Trigonal BiAlS3 from first principles

This crystal was derived from SbAlS3 (P3m1; itself a randomly generated crystal) by replacing Sb by Bi.

We optimised the atoms and lattice with plane-wave PBE+D3(BJ) in VASP, keeping the symmetry. We then ran the hybrid HSE06@PBE (GPAW) on the result. For comparison we relaxed it with the machine-learned potential MACE-MPA-0+D3(BJ) and r2SCAN+D3(BJ) (GPAW).

Computing times, on virtual CPUs of a shared server
Method | k-points | One run
PBE+D3(BJ) (VASP) | 7×7×3 | not given
r2SCAN+D3(BJ) (GPAW) | 7×7×3 | 3.8 min on 2 CPUs
HSE06@PBE (GPAW) | 4×4×2 | 92 s on 2 CPUs
MACE-MPA-0+D3(BJ) | n/a | under 1 s on 1 CPU
One run is the wall time to compute the 5-atom cell from scratch, at fixed geometry with those k-points, plus any analysis of its bands, orbitals and charges, which differs between methods.

Spin-orbit coupling is left out of the properties listed below, though the crystal holds Bi. The formation energy's elemental references include the S8 molecule.

Property | Method and value
Band gap (eV) | PBE+D3(BJ) gives 1.54, HSE06@PBE gives 2.17, r2SCAN+D3(BJ) gives 1.91
Formation energy (eV/atom) | PBE+D3(BJ) gives −0.718, MACE-MPA-0+D3(BJ) gives −0.717
Volume per atom (Å³) | PBE+D3(BJ) gives 23.63, MACE-MPA-0+D3(BJ) gives 23.59, r2SCAN+D3(BJ) gives 23.95
Mean static permittivity | PBE+D3(BJ) gives 16.0
Bulk modulus (GPa) | PBE+D3(BJ) gives 37, MACE-MPA-0+D3(BJ) gives 39
Harmonic-mean electron mass (m_e) | PBE+D3(BJ) gives 0.367, r2SCAN+D3(BJ) gives 0.389

In PBE+D3(BJ) the gap is indirect; the valence edge is mainly S p.

At 0 K, PBE+D3(BJ) finds no imaginary vibration at the zone centre.

The crystal is trigonal, P3m1 (No. 156), with a = 3.831 Å, c = 9.294 Å. Its sites are Al 1b (1/3, 2/3, 0.608); S 1b (1/3, 2/3, 0.373), 1a (0, 0, 0.009), 1c (2/3, 1/3, 0.700); Bi 1c (2/3, 1/3, 0.177). Al has 4 S at 2.18 to 2.37 Å; Bi has 6 S at 2.71 to 2.87 Å.